Relaxed structures from a DFT study of Zn on Al's site at the 1/2⟨110⟩ edge dislocation in Al (Fm-3m)

They can include metastable forms and reference structures, such as a clean host or a free molecule. Learned potentials proposed many of the starting structures, and made any amorphous part.

The defect in the dipole's cell (Al743Zn), relaxed in PBEsol with the first 504 atoms held:
744
Lattice="44.2214 0 0 0.0733 27.8419 2.4589 0 0 9.8355" pbc="T T T"
Al 5.705 1.381 0.748
Al 17.616 1.38 0.744
Al 8.663 1.494 0.717
Al 11.652 1.538 0.703
Al 14.649 1.497 0.713
Al 38.201 0.826 0.834
Al 41.128 0.952 0.814
Al 23.516 1.069 0.798
Al 44.054 1.094 0.795
Al 2.763 1.239 0.775
Al 20.571 1.227 0.774
Al 29.549 7.71 0.784
Al 32.38 7.662 0.786
Al 35.214 7.672 0.785
Al 38.047 7.735 0.78
Al 26.724 7.805 0.781
Al 40.875 7.838 0.775
Al 23.913 7.932 0.781
Al 43.688 7.966 0.775
Al 2.254 8.104 0.787
Al 21.132 8.079 0.795
Al 18.395 8.247 0.841
Al 4.997 8.258 0.827
Al 7.69 8.405 0.917
Al 15.707 8.394 0.939
Al 10.361 8.413 1.019
Al 13.035 8.398 1.031
Al 7.086 3.719 1.524
Al 16.238 3.718 1.517
Al 10.112 3.793 1.476
Al 13.195 3.79 1.47
Al 33.798 3.027 1.644
Al 27.994 3.139 1.628
Al 30.898 3.052 1.641
Al 36.697 3.073 1.636
Al 39.597 3.172 1.621
Al 25.085 3.265 1.61
Al 42.499 3.298 1.605
Al 1.188 3.435 1.587
Al 22.164 3.411 1.589
Al 4.118 3.578 1.564
Al 19.221 3.568 1.561
Al 39.405 10.11 1.591
Al 42.198 10.234 1.595
Al 0.751 10.38 1.605
Al 22.637 10.352 1.61
Al 3.505 10.539 1.625
Al 19.889 10.521 1.634
Al 0.529 17.454 1.637
Al 3.306 17.599 1.646
Al 6.101 17.719 1.649
Al 17.312 17.719 1.646
Al 8.904 17.8 1.65
Al 11.71 17.828 1.65
Al 14.514 17.8 1.649
Al 6.241 10.697 1.658
Al 17.155 10.689 1.668
Al 8.977 10.79 1.696
Al 11.7 10.8 1.716
Al 14.421 10.78 1.704
Al 11.655 6.036 2.095
Al 8.524 6.027 2.199
Al 14.783 6.018 2.173
Al 5.454 5.922 2.335
Al 17.883 5.912 2.322
Al 32.364 5.342 2.441
Al 29.497 5.393 2.436
Al 35.23 5.352 2.439
Al 38.097 5.42 2.431
Al 26.625 5.492 2.425
Al 40.967 5.527 2.42
Al 23.745 5.62 2.411
Al 43.842 5.652 2.407
Al 2.512 5.784 2.388
Al 20.845 5.761 2.386
Al 40.745 12.508 2.413
Al 43.51 12.657 2.426
Al 2.047 12.819 2.445
Al 21.346 12.799 2.448
Al 1.468 26.739 2.443
Al 22.008 26.727 2.445
Al 4.394 26.88 2.424
Al 19.069 26.879 2.423
Al 7.321 27.003 2.404
Al 16.133 27.007 2.401
Al 4.802 12.976 2.467
Al 18.598 12.964 2.473
Al 7.563 13.094 2.491
Al 10.326 13.146 2.512
Al 13.083 13.143 2.515
Al 15.841 13.085 2.497
Al 43.249 19.729 2.456
Al 1.818 19.867 2.466
Al 4.633 19.992 2.464
Al 18.784 19.995 2.46
Al 7.463 20.091 2.46
Al 10.297 20.148 2.455
Al 13.13 20.15 2.454
Al 15.961 20.096 2.456
Al 42.76 26.595 2.463
Al 22.045 1.147 3.245
Al 1.297 1.166 3.244
Al 4.233 1.311 3.221
Al 19.095 1.305 3.219
Al 7.181 1.444 3.191
Al 16.135 1.446 3.186
Al 10.153 1.526 3.166
Al 13.155 1.528 3.164
Al 30.964 7.679 3.245
Al 33.797 7.66 3.245
Al 36.631 7.697 3.241
Al 28.135 7.753 3.241
Al 39.463 7.782 3.236
Al 25.316 7.866 3.239
Al 42.284 7.9 3.233
Al 0.865 8.034 3.237
Al 22.517 8.003 3.244
Al 42.077 14.936 3.246
Al 39.665 0.886 3.283
Al 42.591 1.023 3.263
Al 3.632 8.179 3.261
Al 19.757 8.16 3.271
Al 6.349 8.34 3.325
Al 17.047 8.333 3.343
Al 0.611 15.098 3.266
Al 20.027 15.244 3.281
Al 3.373 15.255 3.282
Al 6.145 15.385 3.292
Al 17.263 15.379 3.293
Al 8.927 15.467 3.3
Al 11.709 15.494 3.305
Al 14.488 15.464 3.302
Al 0.233 22.114 3.297
Al 3.112 22.243 3.283
Al 5.983 22.359 3.272
Al 8.851 22.444 3.263
Al 14.583 22.448 3.261
Al 17.453 22.364 3.269
Al 11.717 22.477 3.258
Al 9.027 8.428 3.433
Al 11.697 8.394 3.499
Al 14.37 8.41 3.452
Al 11.652 3.796 3.923
Al 2.65 3.506 4.036
Al 20.697 3.488 4.035
Al 17.735 3.647 4
Al 5.596 3.651 4.005
Al 8.59 3.769 3.958
Al 14.726 3.768 3.95
Al 38.005 10.061 4.05
Al 32.348 3.03 4.102
Al 35.247 3.042 4.1
Al 29.447 3.089 4.094
Al 38.147 3.118 4.088
Al 26.541 3.199 4.078
Al 41.047 3.233 4.072
Al 23.627 3.337 4.059
Al 43.952 3.366 4.055
Al 40.803 10.168 4.051
Al 24.019 10.274 4.062
Al 43.587 10.305 4.057
Al 21.261 10.434 4.079
Al 2.13 10.458 4.072
Al 4.874 10.62 4.099
Al 18.521 10.609 4.109
Al 15.787 10.747 4.146
Al 7.609 10.757 4.136
Al 43.371 17.377 4.088
Al 1.915 17.529 4.102
Al 4.702 17.663 4.107
Al 18.706 17.662 4.103
Al 7.502 17.765 4.108
Al 10.307 17.821 4.109
Al 13.113 17.821 4.108
Al 15.914 17.766 4.107
Al 42.873 24.327 4.119
Al 1.567 24.467 4.101
Al 4.472 24.598 4.084
Al 18.979 24.6 4.082
Al 7.372 24.71 4.068
Al 16.072 24.715 4.065
Al 10.271 24.779 4.057
Al 13.17 24.782 4.056
Al 10.341 10.801 4.169
Al 13.059 10.794 4.173
Al 10.096 6.039 4.586
Al 13.213 6.032 4.57
Al 6.968 5.985 4.738
Al 16.353 5.978 4.715
Al 19.376 5.836 4.822
Al 3.973 5.853 4.828
Al 11.724 27.094 4.846
Al 33.797 5.339 4.899
Al 28.062 5.438 4.89
Al 30.931 5.361 4.898
Al 36.663 5.38 4.894
Al 39.532 5.47 4.885
Al 25.187 5.554 4.878
Al 42.403 5.588 4.873
Al 1.063 5.718 4.858
Al 22.299 5.689 4.859
Al 42.129 12.58 4.878
Al 0.669 12.738 4.894
Al 3.424 12.899 4.914
Al 19.973 12.884 4.919
Al 6.181 13.042 4.938
Al 17.221 13.032 4.944
Al 0.419 19.799 4.922
Al 3.223 19.931 4.925
Al 6.047 20.046 4.921
Al 17.374 20.05 4.917
Al 8.88 20.126 4.916
Al 14.546 20.129 4.914
Al 11.713 20.156 4.913
Al 41.292 26.522 4.933
Al 44.226 26.667 4.911
Al 2.931 26.811 4.892
Al 20.538 26.804 4.893
Al 5.857 26.946 4.872
Al 17.601 26.947 4.871
Al 8.787 27.05 4.854
Al 14.664 27.054 4.852
Al 8.945 13.128 4.961
Al 14.462 13.121 4.967
Al 11.705 13.151 4.976
Al 8.663 1.494 5.635
Al 11.652 1.538 5.621
Al 14.649 1.497 5.631
Al 41.128 0.952 5.732
Al 23.516 1.069 5.716
Al 44.054 1.094 5.713
Al 2.763 1.239 5.692
Al 20.571 1.227 5.692
Al 5.705 1.381 5.666
Al 17.616 1.38 5.662
Al 29.549 7.71 5.702
Al 32.38 7.662 5.704
Al 35.214 7.672 5.702
Al 38.047 7.735 5.698
Al 26.724 7.805 5.698
Al 40.875 7.838 5.693
Al 23.913 7.932 5.698
Al 43.688 7.966 5.693
Al 2.254 8.104 5.704
Al 21.132 8.079 5.712
Al 4.997 8.258 5.745
Al 43.454 15.017 5.716
Al 1.99 15.178 5.734
Al 4.758 15.325 5.746
Al 18.647 15.317 5.747
Al 1.674 22.179 5.749
Al 4.548 22.304 5.736
Al 18.89 22.308 5.734
Al 7.418 22.407 5.726
Al 16.018 22.412 5.723
Al 10.284 22.468 5.719
Al 13.15 22.47 5.718
Al 38.201 0.826 5.752
Al 18.395 8.247 5.759
Al 7.69 8.405 5.835
Al 7.536 15.433 5.756
Al 15.876 15.428 5.757
Al 10.318 15.488 5.762
Al 13.099 15.486 5.763
Al 43.008 22.048 5.767
Al 10.361 8.413 5.937
Al 13.035 8.397 5.948
Al 15.707 8.394 5.856
Al 7.086 3.719 6.442
Al 16.238 3.718 6.435
Al 10.112 3.792 6.393
Al 13.195 3.789 6.388
Al 27.994 3.139 6.546
Al 39.597 3.172 6.539
Al 25.085 3.265 6.528
Al 42.499 3.298 6.522
Al 1.188 3.435 6.505
Al 22.164 3.411 6.507
Al 4.118 3.578 6.481
Al 19.221 3.568 6.479
Al 39.405 10.11 6.509
Al 42.198 10.234 6.512
Al 0.751 10.38 6.522
Al 22.637 10.352 6.528
Al 3.505 10.539 6.543
Al 20.435 24.532 6.55
Al 5.922 24.658 6.534
Al 17.525 24.662 6.532
Al 8.822 24.752 6.52
Al 11.72 24.79 6.514
Al 14.621 24.756 6.518
Al 33.798 3.027 6.561
Al 30.898 3.052 6.558
Al 36.697 3.073 6.554
Al 19.889 10.521 6.552
Al 6.241 10.697 6.576
Al 17.155 10.689 6.586
Al 8.977 10.79 6.614
Al 11.7 10.8 6.634
Al 14.421 10.78 6.622
Al 0.529 17.454 6.555
Al 3.306 17.599 6.564
Al 6.101 17.719 6.567
Al 17.312 17.719 6.564
Al 8.904 17.8 6.567
Al 11.71 17.828 6.567
Al 14.514 17.8 6.566
Al 41.407 24.255 6.591
Al 0.112 24.398 6.568
Al 3.02 24.534 6.551
Al 11.655 6.036 7.013
Al 8.525 6.027 7.116
Al 14.782 6.018 7.09
Al 17.883 5.912 7.24
Al 38.097 5.42 7.349
Al 26.625 5.492 7.343
Al 40.967 5.527 7.338
Al 23.745 5.62 7.328
Al 43.842 5.652 7.325
Al 2.512 5.784 7.306
Al 20.845 5.761 7.304
Al 5.454 5.922 7.253
Al 40.745 12.508 7.331
Al 43.51 12.657 7.344
Al 4.394 26.88 7.342
Al 19.069 26.879 7.341
Al 7.321 27.003 7.321
Al 16.133 27.007 7.319
Al 10.255 27.081 7.307
Al 13.195 27.084 7.307
Al 32.364 5.342 7.358
Al 29.497 5.393 7.354
Al 35.23 5.352 7.356
Al 2.047 12.819 7.362
Al 21.346 12.799 7.365
Al 4.802 12.976 7.385
Al 18.598 12.964 7.391
Al 7.563 13.094 7.408
Al 10.326 13.146 7.43
Al 13.083 13.143 7.433
Al 15.841 13.085 7.415
Al 43.249 19.729 7.374
Al 1.818 19.867 7.383
Al 4.633 19.992 7.382
Al 18.784 19.995 7.377
Al 7.463 20.091 7.377
Al 10.297 20.148 7.373
Al 13.13 20.15 7.372
Al 15.961 20.096 7.374
Al 42.76 26.595 7.38
Al 1.468 26.739 7.361
Al 22.008 26.727 7.363
Al 4.233 1.311 8.139
Al 19.095 1.305 8.136
Al 7.181 1.444 8.108
Al 16.135 1.446 8.104
Al 10.153 1.526 8.083
Al 13.154 1.528 8.081
Al 39.665 0.886 8.2
Al 42.591 1.023 8.18
Al 22.045 1.147 8.163
Al 1.297 1.166 8.161
Al 30.964 7.68 8.162
Al 33.797 7.66 8.162
Al 36.631 7.697 8.159
Al 28.135 7.753 8.158
Al 39.463 7.782 8.153
Al 25.316 7.866 8.156
Al 42.284 7.9 8.15
Al 0.865 8.034 8.155
Al 22.518 8.003 8.161
Al 3.632 8.179 8.178
Al 19.757 8.159 8.188
Al 6.349 8.34 8.242
Al 42.077 14.936 8.164
Al 0.611 15.098 8.184
Al 20.027 15.244 8.198
Al 3.373 15.255 8.199
Al 6.145 15.385 8.21
Al 17.263 15.379 8.211
Al 8.927 15.467 8.218
Al 11.709 15.494 8.223
Al 14.488 15.464 8.22
Al 0.233 22.114 8.215
Al 3.112 22.243 8.201
Al 5.983 22.359 8.19
Al 8.851 22.444 8.18
Al 14.583 22.448 8.178
Al 17.453 22.364 8.187
Al 11.717 22.477 8.176
Al 17.047 8.334 8.26
Al 9.026 8.428 8.35
Al 11.697 8.394 8.416
Al 14.37 8.41 8.369
Al 11.652 3.796 8.841
Al 17.735 3.647 8.917
Al 5.597 3.651 8.922
Al 8.59 3.769 8.875
Al 14.726 3.768 8.867
Al 32.348 3.03 9.02
Al 35.247 3.042 9.017
Al 29.447 3.089 9.011
Al 38.147 3.118 9.005
Al 26.541 3.199 8.996
Al 41.047 3.233 8.989
Al 23.627 3.337 8.976
Al 43.952 3.366 8.972
Al 2.649 3.506 8.953
Al 20.697 3.488 8.953
Al 38.005 10.061 8.967
Al 40.803 10.168 8.969
Al 24.019 10.274 8.979
Al 43.587 10.305 8.975
Al 21.261 10.434 8.996
Al 2.13 10.458 8.99
Al 4.874 10.62 9.017
Al 18.522 10.609 9.026
Al 43.371 17.377 9.005
Al 1.915 17.529 9.019
Al 4.702 17.663 9.024
Al 18.706 17.662 9.021
Al 7.502 17.765 9.025
Al 10.307 17.821 9.026
Al 13.113 17.821 9.025
Al 15.914 17.766 9.024
Al 42.874 24.327 9.037
Al 1.567 24.467 9.018
Al 4.472 24.598 9.001
Al 18.979 24.6 8.999
Al 7.372 24.71 8.985
Al 16.072 24.715 8.983
Al 10.271 24.779 8.975
Al 13.17 24.782 8.974
Al 15.787 10.747 9.063
Al 7.609 10.757 9.053
Al 10.341 10.801 9.086
Al 13.059 10.794 9.09
Al 10.095 6.039 9.503
Al 13.213 6.032 9.488
Al 16.352 5.978 9.631
Al 19.376 5.836 9.739
Al 3.973 5.853 9.745
Al 6.968 5.985 9.654
Al 33.797 5.339 9.816
Al 28.062 5.438 9.807
Al 30.931 5.361 9.815
Al 36.663 5.38 9.811
Al 39.532 5.47 9.802
Al 25.187 5.554 9.795
Al 42.403 5.588 9.79
Al 1.063 5.718 9.775
Al 22.299 5.689 9.777
Al 42.129 12.58 9.795
Al 0.669 12.738 9.811
Al 3.424 12.899 9.832
Al 19.973 12.884 9.837
Al 0.419 19.799 9.839
Al 3.223 19.932 9.842
Al 6.047 20.046 9.838
Al 17.374 20.05 9.834
Al 8.88 20.126 9.833
Al 14.546 20.129 9.831
Al 11.713 20.156 9.83
Al 44.226 26.667 9.828
Al 2.931 26.811 9.81
Al 20.538 26.804 9.81
Al 5.857 26.946 9.79
Al 17.601 26.948 9.788
Al 8.787 27.05 9.771
Al 11.724 27.094 9.764
Al 14.664 27.054 9.77
Al 6.181 13.042 9.855
Al 17.221 13.032 9.861
Al 8.945 13.128 9.878
Al 14.462 13.122 9.884
Al 11.705 13.151 9.893
Al 41.292 26.522 9.85
Al 43.454 15.017 10.633
Al 7.418 22.407 10.643
Al 16.018 22.412 10.64
Al 10.284 22.468 10.636
Al 13.15 22.47 10.635
Al 1.99 15.178 10.651
Al 4.758 15.325 10.664
Al 18.647 15.317 10.664
Al 7.536 15.433 10.673
Al 15.876 15.428 10.674
Al 10.318 15.488 10.68
Al 13.099 15.486 10.681
Al 43.008 22.048 10.684
Al 1.674 22.179 10.666
Al 4.548 22.304 10.654
Al 18.89 22.308 10.651
Al 17.525 24.662 11.449
Al 8.822 24.751 11.437
Al 11.72 24.79 11.431
Al 14.621 24.756 11.435
Al 41.407 24.255 11.508
Al 0.112 24.398 11.485
Al 3.02 24.534 11.468
Al 20.435 24.532 11.468
Al 5.922 24.658 11.452
Al 10.255 27.081 12.225
Al 13.195 27.084 12.224
Al 32.328 0.724 0.849
Al 35.265 0.736 0.846
Al 29.391 0.795 0.837
Al 26.455 0.919 0.817
Al 33.798 17.009 1.532
Al 30.992 10.007 1.593
Al 33.797 9.987 1.592
Al 36.603 10.023 1.591
Al 28.193 10.084 1.595
Al 25.406 10.203 1.599
Al 31.081 17.01 1.551
Al 36.521 17.033 1.551
Al 28.35 17.112 1.576
Al 39.257 17.138 1.587
Al 25.618 17.281 1.608
Al 41.995 17.298 1.618
Al 22.869 17.445 1.63
Al 20.099 17.596 1.642
Al 32.451 19.409 2.198
Al 35.123 19.397 2.223
Al 29.797 19.387 2.318
Al 37.798 19.425 2.336
Al 32.406 12.323 2.399
Al 35.187 12.331 2.398
Al 29.626 12.375 2.405
Al 37.969 12.394 2.404
Al 26.854 12.484 2.413
Al 24.096 12.634 2.427
Al 27.119 19.554 2.401
Al 40.497 19.579 2.419
Al 24.38 19.719 2.446
Al 21.597 19.865 2.46
Al 30.876 26.305 2.523
Al 33.867 26.265 2.528
Al 36.861 26.33 2.516
Al 27.911 26.416 2.492
Al 39.819 26.451 2.487
Al 24.952 26.57 2.467
Al 31.041 14.681 3.2
Al 33.798 14.662 3.189
Al 36.558 14.694 3.202
Al 28.282 14.771 3.218
Al 39.321 14.789 3.223
Al 25.53 14.917 3.239
Al 33.797 0.719 3.309
Al 30.859 0.75 3.304
Al 36.734 0.774 3.3
Al 27.922 0.853 3.287
Al 24.986 0.993 3.266
Al 22.782 15.083 3.262
Al 26.139 21.962 3.333
Al 41.55 21.98 3.324
Al 23.215 22.108 3.299
Al 20.328 22.244 3.281
Al 29.176 21.816 3.44
Al 38.569 21.845 3.401
Al 32.303 21.769 3.576
Al 35.448 21.773 3.554
Al 32.443 17.014 3.996
Al 35.159 17.015 3.996
Al 29.714 17.052 4.026
Al 37.891 17.072 4.028
Al 29.591 10.039 4.053
Al 32.394 9.989 4.051
Al 35.201 9.998 4.05
Al 26.797 10.139 4.055
Al 26.984 17.194 4.053
Al 40.625 17.216 4.062
Al 24.244 17.363 4.08
Al 21.485 17.522 4.096
Al 27.787 24.151 4.15
Al 39.93 24.183 4.147
Al 24.822 24.309 4.122
Al 21.893 24.459 4.101
Al 30.798 24.032 4.205
Al 33.875 24.006 4.22
Al 36.941 24.054 4.189
Al 31.131 19.395 4.712
Al 33.799 19.418 4.658
Al 36.466 19.388 4.738
Al 28.461 19.467 4.829
Al 39.146 19.496 4.843
Al 31.015 12.341 4.861
Al 33.796 12.319 4.857
Al 28.239 12.424 4.867
Al 36.578 12.356 4.86
Al 39.358 12.445 4.867
Al 25.474 12.556 4.878
Al 22.721 12.716 4.896
Al 25.753 19.639 4.89
Al 41.868 19.656 4.901
Al 22.992 19.793 4.915
Al 20.194 19.932 4.92
Al 26.429 26.493 4.936
Al 23.478 26.649 4.914
Al 32.371 26.275 4.989
Al 35.37 26.289 4.983
Al 29.389 26.356 4.967
Al 38.343 26.386 4.96
Al 26.454 0.92 5.736
Al 29.661 14.718 5.669
Al 32.42 14.666 5.65
Al 35.178 14.671 5.651
Al 37.94 14.734 5.671
Al 26.905 14.84 5.688
Al 40.7 14.859 5.694
Al 24.156 15 5.711
Al 21.406 15.165 5.731
Al 21.769 22.177 5.748
Al 32.328 0.725 5.768
Al 35.267 0.738 5.765
Al 29.39 0.795 5.756
Al 27.622 21.892 5.824
Al 40.075 21.911 5.811
Al 24.668 22.038 5.771
Al 37.023 21.797 5.935
Al 30.743 21.783 5.997
Al 33.88 21.774 6.052
Al 30.992 10.008 6.511
Al 33.797 9.987 6.509
Al 36.603 10.023 6.509
Al 28.193 10.084 6.512
Al 25.406 10.204 6.516
Al 31.082 17.026 6.466
Al 33.8 17.01 6.452
Al 36.522 17.032 6.47
Al 28.352 17.119 6.501
Al 39.258 17.137 6.505
Al 25.619 17.282 6.528
Al 41.995 17.297 6.536
Al 22.868 17.445 6.548
Al 20.099 17.596 6.56
Al 29.28 24.087 6.631
Al 38.443 24.113 6.625
Al 26.296 24.236 6.593
Al 23.354 24.386 6.57
Al 32.335 24.013 6.683
Al 35.42 24.022 6.67
Al 32.467 19.409 7.128
Al 35.131 19.399 7.149
Al 29.813 19.416 7.249
Al 32.405 12.323 7.316
Al 35.187 12.331 7.316
Al 29.626 12.375 7.323
Al 37.969 12.395 7.322
Al 26.855 12.485 7.331
Al 24.096 12.634 7.345
Al 37.802 19.424 7.254
Al 27.124 19.56 7.326
Al 40.499 19.579 7.338
Al 24.382 19.719 7.365
Al 21.598 19.865 7.379
Al 30.875 26.304 7.441
Al 33.873 26.272 7.449
Al 36.861 26.331 7.433
Al 27.906 26.421 7.412
Al 39.819 26.451 7.405
Al 24.951 26.572 7.384
Al 31.041 14.682 8.116
Al 33.798 14.66 8.106
Al 36.558 14.696 8.12
Al 28.282 14.771 8.136
Al 39.321 14.79 8.142
Al 33.796 0.718 8.226
Al 30.859 0.752 8.222
Al 36.734 0.774 8.219
Al 27.923 0.852 8.205
Al 24.985 0.994 8.185
Al 25.531 14.919 8.158
Al 22.782 15.083 8.18
Al 41.55 21.98 8.242
Al 23.214 22.108 8.217
Al 20.328 22.244 8.199
Al 29.126 21.841 8.336
Al 38.57 21.846 8.319
Al 26.133 21.969 8.251
Al 32.307 21.763 8.506
Al 35.445 21.778 8.47
Al 32.439 17.013 8.915
Al 35.153 17.019 8.915
Al 29.72 17.057 8.941
Al 37.888 17.073 8.945
Al 29.591 10.039 8.97
Al 32.394 9.989 8.969
Al 35.2 9.998 8.968
Al 26.797 10.139 8.973
Al 26.991 17.202 8.973
Al 40.624 17.216 8.981
Al 24.247 17.365 8.998
Al 21.487 17.523 9.014
Al 24.82 24.311 9.04
Al 21.892 24.459 9.019
Al 30.792 24.019 9.116
Al 33.877 24.01 9.144
Al 36.941 24.055 9.106
Al 27.779 24.162 9.076
Al 39.929 24.183 9.065
Zn 31.139 19.349 9.638
Al 33.768 19.426 9.576
Al 36.454 19.391 9.653
Al 28.505 19.485 9.737
Al 31.016 12.34 9.778
Al 33.797 12.319 9.774
Al 28.239 12.423 9.785
Al 36.578 12.356 9.778
Al 39.358 12.446 9.785
Al 25.474 12.556 9.795
Al 22.721 12.716 9.813
Al 39.14 19.497 9.762
Al 25.769 19.643 9.806
Al 41.867 19.656 9.819
Al 22.998 19.794 9.832
Al 20.195 19.932 9.837
Al 23.478 26.649 9.832
Al 32.367 26.273 9.905
Al 35.37 26.289 9.903
Al 29.392 26.353 9.886
Al 38.342 26.385 9.878
Al 26.426 26.496 9.858
Al 29.661 14.714 10.583
Al 32.421 14.662 10.566
Al 35.177 14.671 10.569
Al 37.94 14.734 10.589
Al 26.905 14.838 10.604
Al 40.7 14.859 10.611
Al 24.157 14.999 10.628
Al 21.407 15.165 10.649
Al 40.075 21.911 10.729
Al 24.67 22.036 10.689
Al 21.77 22.177 10.666
Al 27.635 21.889 10.752
Al 30.719 21.735 10.867
Al 37.02 21.795 10.851
Al 33.883 21.777 10.972
Al 38.442 24.112 11.543
Al 26.299 24.231 11.514
Al 23.354 24.385 11.487
Al 32.315 24.001 11.59
Al 35.421 24.022 11.589
Al 29.294 24.072 11.551
